Relaxed surfaces of MnFe5Al2 (P-4m2)

Miller indices refer to the conventional cell with roughly a = 4.7 Å, c = 4.7 Å. A slab's termination, or an adsorbate's site, needn't be the most stable one. Unless it was free, the lattice is the bulk crystal's, which may come from another functional.

A (001) slab (12 Al, 30 Fe and 6 Mn atoms, net moment 95.9 μB), relaxed in r2SCAN:
48
Lattice="6.5573 0 0 0 6.5573 0 0 0 28.2405" pbc="T T F"
Mn 0 0 6.977
Al 4.866 1.691 8.195
Al 1.691 4.866 8.195
Fe 2.436 0.782 8.544
Fe 0.782 2.436 8.544
Fe 5.776 4.121 8.544
Fe 4.121 5.776 8.544
Fe 0 0 9.344
Fe 3.279 3.279 9.283
Fe 4.088 0.836 10.607
Fe 5.721 2.47 10.607
Fe 0.836 4.088 10.607
Fe 2.47 5.721 10.607
Al 1.644 1.644 10.742
Al 4.913 4.913 10.742
Mn 0 0 11.771
Mn 3.279 3.279 11.77
Al 4.919 1.638 12.931
Al 1.638 4.919 12.931
Fe 2.459 0.821 13
Fe 0.821 2.459 13
Fe 5.736 4.098 13
Fe 4.098 5.736 13
Fe 0 0 14.123
Fe 3.279 3.279 14.118
Fe 4.1 0.82 15.24
Fe 5.737 2.458 15.24
Fe 0.82 4.1 15.24
Fe 2.458 5.737 15.24
Al 1.64 1.64 15.31
Al 4.917 4.917 15.31
Mn 0 0 16.471
Mn 3.279 3.279 16.47
Al 4.923 1.634 17.498
Al 1.634 4.923 17.498
Fe 2.443 0.809 17.634
Fe 0.809 2.443 17.634
Fe 5.748 4.115 17.634
Fe 4.115 5.748 17.634
Fe 3.279 3.279 18.896
Fe 0 0 18.957
Fe 4.06 0.842 19.696
Fe 5.715 2.497 19.696
Fe 0.842 4.06 19.696
Fe 2.497 5.715 19.696
Al 1.587 1.587 20.046
Al 4.97 4.97 20.046
Mn 3.279 3.279 21.264

A (001) slab (6 Al, 15 Fe and 3 Mn atoms, net moment 47.2 μB), relaxed in r2SCAN with the first 8 atoms held:
24
Lattice="4.6367 0 0 0 4.6367 0 0 0 27.0946" pbc="T T F"
Al 2.318 0 11.793
Fe 1.158 2.318 11.837
Fe 3.479 2.318 11.837
Fe 0 0 12.974
Fe 2.318 1.158 14.112
Fe 2.318 3.479 14.112
Al 0 2.318 14.155
Mn 0 0 15.301
Al 2.318 0 7.075
Fe 1.167 2.318 7.415
Fe 3.469 2.318 7.415
Fe 0 0 8.115
Fe 2.318 1.155 9.476
Fe 2.318 3.482 9.476
Al 0 2.318 9.589
Mn 0 0 10.615
Al 2.318 0 16.373
Fe 1.161 2.318 16.462
Fe 3.475 2.318 16.462
Fe 0 0 17.718
Fe 2.318 1.138 18.624
Fe 2.318 3.499 18.624
Al 0 2.318 18.793
Mn 0 0 20.118

A (112) slab (12 Al, 30 Fe and 6 Mn atoms, net moment 95.9 μB), relaxed in r2SCAN:
48
Lattice="6.5573 0 0 0 8.0407 0 0 0 24.757" pbc="T T F"
Fe 2.731 2.971 7.417
Fe 0.516 7.077 7.369
Mn 3.088 7.938 7.407
Al 5.084 1.876 7.61
Fe 0.224 3.79 7.573
Al 4.77 5.892 7.591
Fe 2.245 5.433 8.153
Fe 1.002 1.47 8.271
Fe 4.033 4.089 9.117
Fe 5.816 0.045 9.158
Fe 3.318 1.347 9.408
Mn 6.512 5.38 9.425
Al 1.667 7.414 9.618
Al 1.637 3.431 9.679
Fe 5.736 2.721 9.996
Fe 4.106 6.739 10.001
Fe 0.792 1.369 10.985
Fe 2.465 5.422 11.004
Al 4.908 0.684 11.432
Mn 3.312 2.682 11.425
Al 4.919 4.708 11.416
Fe 6.531 6.713 11.422
Fe 2.459 0.051 11.941
Fe 0.81 4.098 11.964
Fe 5.738 2.7 12.816
Fe 4.089 6.694 12.793
Mn 0.033 0.07 13.332
Al 1.63 2.067 13.325
Fe 3.253 4.08 13.335
Al 1.641 6.084 13.341
Fe 4.071 1.382 13.772
Fe 5.744 5.37 13.753
Fe 2.458 0.03 14.761
Fe 0.827 4.053 14.756
Al 4.945 3.378 15.139
Al 4.916 7.361 15.078
Fe 0.039 1.404 15.349
Mn 3.233 5.412 15.332
Fe 2.537 2.706 15.599
Fe 0.755 6.703 15.64
Fe 4.281 1.282 16.486
Fe 5.524 5.359 16.604
Al 1.805 0.876 17.147
Al 1.491 4.9 17.166
Fe 3.503 7.002 17.184
Mn 6.367 2.854 17.35
Fe 6.01 7.821 17.34
Fe 3.794 3.715 17.388

A (100) slab (6 Al, 15 Fe and 3 Mn atoms, net moment 47.3 μB), relaxed in r2SCAN with the first 8 atoms held:
24
Lattice="4.6367 0 0 0 4.6535 0 0 0 27.032" pbc="T T F"
Mn 0 0 11.777
Fe 0 2.327 11.777
Al 2.318 3.508 11.777
Fe 2.318 1.189 12.935
Al 0 1.146 14.095
Fe 1.158 3.465 14.095
Fe 3.479 3.465 14.095
Fe 2.318 1.189 15.255
Mn 0 0.129 7.146
Al 2.318 3.562 7.114
Fe 0 2.454 7.428
Fe 2.318 1.273 8.168
Al 0 1.138 9.516
Fe 1.159 3.475 9.478
Fe 3.477 3.475 9.478
Fe 2.318 1.19 10.568
Al 2.318 3.487 16.336
Mn 0 0.019 16.411
Fe 0 2.344 16.41
Fe 2.318 1.128 17.689
Fe 1.162 3.524 18.559
Fe 3.475 3.524 18.559
Al 0 1.196 18.841
Fe 2.318 1.831 19.894

A (211) slab (12 Al, 30 Fe and 6 Mn atoms, net moment 96.6 μB), relaxed in r2SCAN with the first 16 atoms held:
48
Lattice="6.5692 0 0 -0.0237 8.0407 0 0 0 24.7082" pbc="T T F"
Fe 1.637 1.343 10.928
Mn 0 5.348 10.939
Al 4.108 0.666 11.405
Fe 5.775 2.652 11.424
Al 4.121 4.667 11.42
Fe 2.479 6.672 11.422
Fe 6.568 0 11.876
Fe 1.648 4.006 11.886
Mn 3.296 2.664 12.833
Fe 4.91 6.7 12.822
Al 0.848 1.983 13.314
Fe 5.775 3.988 13.316
Al 0.812 6.024 13.299
Fe 2.479 8.01 13.318
Fe 4.945 1.322 13.78
Fe 3.272 5.357 13.77
Mn 6.352 3.013 7.142
Fe 1.777 7.042 7.282
Al 3.998 1.843 7.594
Al 4.211 5.93 7.594
Fe 5.932 7.877 7.599
Fe 2.428 3.784 7.66
Fe 1.449 1.4 8.212
Fe 0.168 5.474 8.184
Fe 4.939 4.061 9.055
Mn 3.238 8.015 9.071
Fe 5.736 1.312 9.422
Fe 2.453 5.359 9.409
Al 0.781 3.376 9.569
Al 0.827 7.392 9.631
Fe 3.259 2.7 9.956
Fe 4.943 6.704 9.988
Fe 1.613 3.979 14.64
Mn 0.12 0.001 14.824
Al 4.057 3.384 15.155
Al 4.173 7.251 15.202
Fe 2.414 1.417 15.295
Fe 6.415 2.672 15.447
Fe 5.875 5.283 15.37
Fe 1.768 6.439 15.596
Fe 4.747 1.204 16.492
Mn 3.601 5.296 16.901
Fe 6.233 6.94 17.036
Al 1.01 4.527 17.118
Fe 2.663 8.023 17.216
Fe 2.824 2.691 17.28
Al 0.56 1.35 17.376
Fe 5.263 3.393 17.426

A (101) slab (8 Al, 20 Fe and 4 Mn atoms, net moment 64.4 μB), relaxed in r2SCAN with the first 12 atoms held:
32
Lattice="4.6367 0 0 0 6.5692 0 0 0 26.5791" pbc="T T F"
Al 0 2.472 11.233
Al 2.318 5.781 11.258
Mn 0 0.024 12.067
Fe 2.318 1.683 12.086
Fe 1.158 4.114 12.87
Fe 3.479 4.114 12.87
Fe 2.318 0.049 13.726
Fe 0 1.672 13.709
Al 2.318 2.508 14.543
Al 0 5.768 14.518
Mn 0 3.32 15.351
Fe 2.318 4.98 15.37
Fe 0 1.362 7.197
Fe 2.318 0.263 7.268
Al 2.318 2.657 7.881
Al 0 5.586 7.899
Mn 0 3.196 8.789
Fe 2.318 5.047 8.836
Fe 1.161 0.83 9.567
Fe 3.476 0.83 9.567
Fe 2.318 3.326 10.406
Fe 0 4.917 10.404
Fe 1.157 0.831 16.081
Fe 3.479 0.831 16.081
Fe 2.318 3.264 17.026
Fe 0 5.05 17.049
Al 0 2.329 17.754
Al 2.318 5.95 17.792
Fe 2.318 1.741 18.814
Mn 0 0.053 18.979
Fe 1.162 4.121 19.07
Fe 3.474 4.121 19.07

A (102) slab (10 Al, 25 Fe and 5 Mn atoms, net moment 80.3 μB), relaxed in r2SCAN with the first 16 atoms held:
40
Lattice="4.6367 0 0 0 10.3755 0 0 0 24.1513" pbc="T T F"
Fe 2.318 3.655 10.26
Al 2.318 7.804 10.773
Fe 2.318 1.585 11.299
Al 0 0.529 11.781
Fe 0 3.131 11.797
Fe 1.158 5.713 11.774
Fe 3.479 5.713 11.774
Mn 0 8.318 11.797
Fe 2.318 9.887 12.34
Al 2.318 3.66 12.852
Fe 2.318 7.817 13.379
Fe 1.158 1.569 13.853
Fe 3.479 1.569 13.853
Mn 0 4.174 13.876
Al 0 6.76 13.861
Fe 0 9.362 13.876
Fe 2.318 10.058 7.271
Mn 0 6.011 7.449
Fe 0 1.035 7.542
Al 0 8.892 7.516
Fe 1.138 3.629 7.855
Fe 3.499 3.629 7.855
Fe 2.318 7.937 8.261
Al 2.318 1.594 8.753
Fe 2.318 5.717 9.116
Fe 0 7.313 9.556
Mn 0 2.081 9.697
Fe 1.16 9.867 9.709
Fe 3.477 9.867 9.709
Al 0 4.738 9.783
Fe 2.318 5.73 14.358
Al 2.318 9.843 14.88
Fe 2.318 3.702 15.473
Fe 1.138 7.784 15.786
Fe 3.499 7.784 15.786
Al 0 2.722 16.03
Fe 0 5.434 16.018
Mn 0 0.041 16.155
Fe 2.318 1.523 16.216
Al 2.318 5.834 16.918

A (110) slab (8 Al, 20 Fe and 4 Mn atoms, net moment 64.1 μB), relaxed in r2SCAN with the first 12 atoms held:
32
Lattice="4.6535 0 0 0 6.5573 0 0 0 26.5742" pbc="T T F"
Al 1.146 1.639 11.238
Al 3.508 4.918 11.238
Fe 3.465 0.82 12.056
Fe 1.189 5.737 12.056
Mn 0 3.279 12.877
Fe 2.327 3.279 12.877
Fe 1.189 0.82 13.697
Fe 3.465 5.737 13.697
Al 3.508 1.639 14.516
Al 1.146 4.918 14.516
Fe 1.189 2.458 15.335
Fe 3.465 4.099 15.335
Fe 1.253 0.598 7.244
Fe 3.4 5.959 7.244
Al 3.589 1.811 7.887
Al 1.064 4.746 7.887
Fe 1.288 2.371 8.805
Fe 3.365 4.186 8.805
Mn 0 0 9.58
Fe 2.327 0 9.555
Fe 3.488 2.483 10.401
Fe 1.166 4.074 10.401
Mn 0 0 16.099
Fe 2.327 0 16.155
Fe 3.41 2.397 16.992
Fe 1.243 4.161 16.992
Al 1.06 1.579 17.768
Al 3.593 4.978 17.768
Fe 3.387 0.769 18.679
Fe 1.266 5.788 18.679
Fe 2.327 3.279 18.997
Mn 0 3.279 19.506

A (111) slab (16 Al, 40 Fe and 8 Mn atoms, net moment 128.5 μB), relaxed in r2SCAN:
64
Lattice="6.5573 0 0 0 11.385 0 0 0 25.0316" pbc="T T F"
Fe 5.467 1.413 7.313
Fe 3.645 10.956 7.279
Fe 6.069 10.244 7.437
Al 4.874 3.916 7.856
Al 1.824 9.202 7.864
Mn 6.289 7.389 8.264
Mn 3.206 1.781 8.428
Fe 0.996 3.411 8.514
Fe 0.748 0.634 8.557
Fe 3.803 6.422 8.585
Fe 4.284 9.117 8.674
Al 1.497 5.769 9.297
Al 4.931 0.052 9.378
Fe 5.797 2.428 9.75
Fe 3.2 3.813 9.787
Fe 5.578 5.273 9.765
Fe 0.066 9.386 9.759
Fe 2.447 10.902 9.782
Fe 2.558 8.089 9.971
Al 1.668 1.927 10.548
Al 4.947 7.591 10.602
Fe 4.115 1.548 11.203
Fe 0.719 4.291 11.168
Mn 3.213 5.717 11.191
Fe 4.067 9.948 11.212
Mn 0.093 11.372 11.181
Fe 0.806 7.203 11.265
Al 4.87 3.862 11.815
Al 1.66 9.515 11.896
Fe 2.499 0.488 12.493
Fe 6.516 1.949 12.462
Fe 2.444 3.391 12.485
Fe 5.723 6.16 12.547
Fe 5.778 9.063 12.539
Fe 3.237 7.602 12.57
Al 4.938 0.037 13.136
Al 1.592 5.689 13.217
Fe 4.085 2.349 13.766
Mn 6.492 3.834 13.84
Fe 0.837 8.004 13.828
Fe 0.788 10.989 13.82
Fe 3.998 5.26 13.863
Mn 3.371 9.564 13.85
Al 1.669 1.96 14.43
Al 4.946 7.624 14.484
Fe 5.836 1.463 15.06
Fe 6.478 5.739 15.244
Fe 3.345 0.166 15.272
Fe 2.3 4.278 15.267
Fe 2.518 7.124 15.282
Fe 5.726 10.034 15.25
Al 4.775 3.782 15.734
Al 1.653 9.5 15.653
Fe 1.005 0.435 16.358
Fe 0.524 3.129 16.447
Fe 4.274 6.14 16.518
Fe 4.027 8.918 16.475
Mn 6.484 7.77 16.603
Mn 3.01 2.162 16.767
Al 5.102 0.349 17.168
Al 1.595 5.635 17.176
Fe 2.791 10.692 17.595
Fe 2.189 8.138 17.719
Fe 0.367 9.981 17.752

A (210) slab (20 Al, 50 Fe and 10 Mn atoms, net moment 161.7 μB), relaxed in r2SCAN:
80
Lattice="4.6535 0 0 0 20.736 0 0 0 24.648" pbc="T T F"
Al 3.846 18.824 7.326
Fe 3.416 2.186 7.705
Fe 3.536 12.549 7.758
Al 1.056 0.86 8.025
Al 1.215 11.281 8.037
Mn 4.339 6.757 8.068
Fe 1.283 3.381 8.238
Fe 1.682 8.554 8.159
Fe 1.291 13.795 8.242
Mn 0.186 16.584 8.161
Fe 1.538 18.997 8.179
Fe 2.036 6.022 8.482
Fe 2.492 16.699 8.458
Fe 3.346 0.105 8.775
Fe 3.518 10.422 8.78
Al 3.616 4.23 9.156
Al 3.589 14.548 9.236
Fe 3.436 18.721 9.841
Fe 3.314 8.345 9.863
Fe 1.063 9.805 10.129
Mn 4.623 2.046 10.222
Fe 2.29 2.074 10.196
Fe 1.227 4.593 10.241
Mn 0.013 12.4 10.24
Fe 2.335 12.471 10.218
Fe 1.258 15.045 10.217
Fe 1.053 20.179 10.196
Al 0.967 7.244 10.323
Al 1.13 17.638 10.349
Fe 3.3 6.226 10.772
Fe 3.484 16.6 10.786
Al 3.409 0.02 11.321
Al 3.417 10.383 11.315
Fe 3.449 4.152 11.794
Fe 3.444 14.523 11.83
Fe 1.109 0.543 12.302
Al 1.133 3.11 12.324
Fe 1.109 5.678 12.346
Fe 2.253 8.277 12.28
Mn 4.573 8.301 12.334
Fe 1.122 10.895 12.279
Al 1.127 13.478 12.324
Mn 4.573 18.656 12.314
Fe 1.122 16.062 12.369
Fe 2.253 18.68 12.368
Fe 3.444 12.434 12.818
Fe 3.449 2.069 12.854
Al 3.409 6.201 13.327
Al 3.417 16.573 13.333
Fe 3.484 10.357 13.862
Fe 3.3 20.731 13.876
Al 1.13 9.318 14.299
Al 0.967 19.713 14.325
Fe 1.227 1.628 14.407
Mn 4.623 4.175 14.426
Fe 1.258 11.912 14.431
Fe 2.335 14.486 14.43
Mn 0.013 14.557 14.408
Fe 2.29 4.146 14.451
Fe 1.053 6.778 14.452
Fe 1.063 17.151 14.519
Fe 3.436 8.236 14.807
Fe 3.314 18.611 14.785
Al 3.589 12.409 15.412
Al 3.616 1.99 15.492
Fe 3.346 6.116 15.873
Fe 3.518 16.535 15.868
Fe 2.036 0.199 16.166
Fe 2.492 10.257 16.19
Fe 1.283 2.84 16.41
Fe 1.291 13.162 16.406
Fe 1.538 7.96 16.469
Mn 0.186 10.372 16.487
Fe 1.682 18.403 16.489
Al 1.056 5.361 16.623
Al 1.215 15.676 16.611
Mn 4.339 20.2 16.58
Fe 3.416 4.034 16.943
Fe 3.536 14.408 16.89
Al 3.846 8.132 17.322

A (201) slab (10 Al, 25 Fe and 5 Mn atoms, net moment 80.8 μB), relaxed in r2SCAN with the first 16 atoms held:
40
Lattice="4.6367 0 0 0 10.398 0 0 0 24.1289" pbc="T T F"
Mn 0 8.33 10.253
Al 0 4.157 10.764
Fe 0 0.015 11.29
Al 2.318 1.072 11.817
Fe 2.318 3.678 11.821
Fe 1.158 6.232 11.798
Fe 3.479 6.232 11.798
Fe 2.318 8.878 11.819
Mn 0 2.098 12.328
Al 0 8.322 12.839
Fe 0 4.18 13.365
Fe 1.158 0 13.873
Fe 3.479 0 13.873
Fe 2.318 2.645 13.894
Al 2.318 5.237 13.892
Fe 2.318 7.843 13.896
Fe 0 1.848 7.174
Al 2.318 3.127 7.529
Fe 2.318 0.633 7.676
Fe 2.318 5.995 7.665
Fe 1.183 8.279 7.872
Fe 3.453 8.279 7.872
Mn 0 4.105 8.116
Al 0 10.369 8.727
Fe 0 6.263 9.129
Fe 2.318 4.689 9.618
Fe 1.161 2.072 9.712
Fe 3.476 2.072 9.712
Fe 2.318 9.868 9.68
Al 2.318 7.253 9.862
Mn 0 6.296 14.38
Al 0 2.124 14.891
Fe 0 8.416 15.427
Fe 1.174 4.197 15.835
Fe 3.463 4.197 15.835
Fe 2.318 1.481 15.905
Fe 2.318 6.624 15.983
Al 2.318 9.296 16.042
Mn 0 0.202 16.538
Al 0 6.264 16.912

A (212) slab (14 Al, 35 Fe and 7 Mn atoms, net moment 112.6 μB), relaxed in r2SCAN with the first 20 atoms held:
56
Lattice="6.5692 0 0 -3.2727 9.8379 0 0 0 24.7243" pbc="T T F"
Fe 4.114 5.74 10.617
Mn 0.024 2.193 11.022
Fe 1.672 7.112 11.022
Al 2.508 9.576 11.033
Fe 4.114 3.553 11.392
Fe 1.683 0.014 11.813
Fe 0.049 4.933 11.812
Al -0.801 7.382 11.784
Fe 4.114 1.37 12.165
Fe 1.672 2.742 12.57
Al 2.508 5.205 12.581
Mn 3.32 7.66 12.57
Fe 0.842 9.02 12.94
Al -0.801 3.012 13.332
Fe 0.049 0.562 13.36
Fe -1.589 5.481 13.362
Fe 0.842 6.837 13.713
Al 2.508 0.834 14.129
Mn 3.32 3.29 14.118
Fe -1.601 8.209 14.118
Al 5.928 0.808 7.166
Fe 5.279 3.26 7.287
Fe 3.774 8.256 7.446
Fe 0.59 4.89 7.631
Mn 3.064 1.094 7.74
Fe -1.809 5.772 7.934
Al -0.43 8.258 7.891
Fe 0.881 2.664 8.41
Fe 3.383 3.749 8.683
Al 2.451 6.356 8.686
Fe 1.864 8.837 8.723
Fe 0.887 0.32 9.101
Fe 4.894 1.641 9.356
Mn -0.041 6.466 9.54
Al -0.827 4.088 9.6
Fe -2.378 7.953 9.829
Fe 1.689 4.392 10.206
Fe 0.09 9.28 10.223
Al 2.499 1.906 10.252
Fe 0.803 4.627 14.429
Al 2.449 8.48 14.793
Fe 3.296 6.051 14.916
Fe 4.895 1.096 14.982
Fe 0.859 2.431 15.221
Fe 5.04 3.866 15.718
Al -0.675 6.305 15.652
Mn 0.095 8.855 15.817
Fe 0.829 0.196 15.904
Al 2.427 4.104 16.317
Fe 3.054 1.649 16.453
Fe 1.769 6.714 16.579
Fe -2.447 7.796 16.581
Al 5.811 1.969 17.161
Fe 2.216 9.282 17.17
Fe 4.083 5.536 17.299
Mn 0.176 4.495 17.357
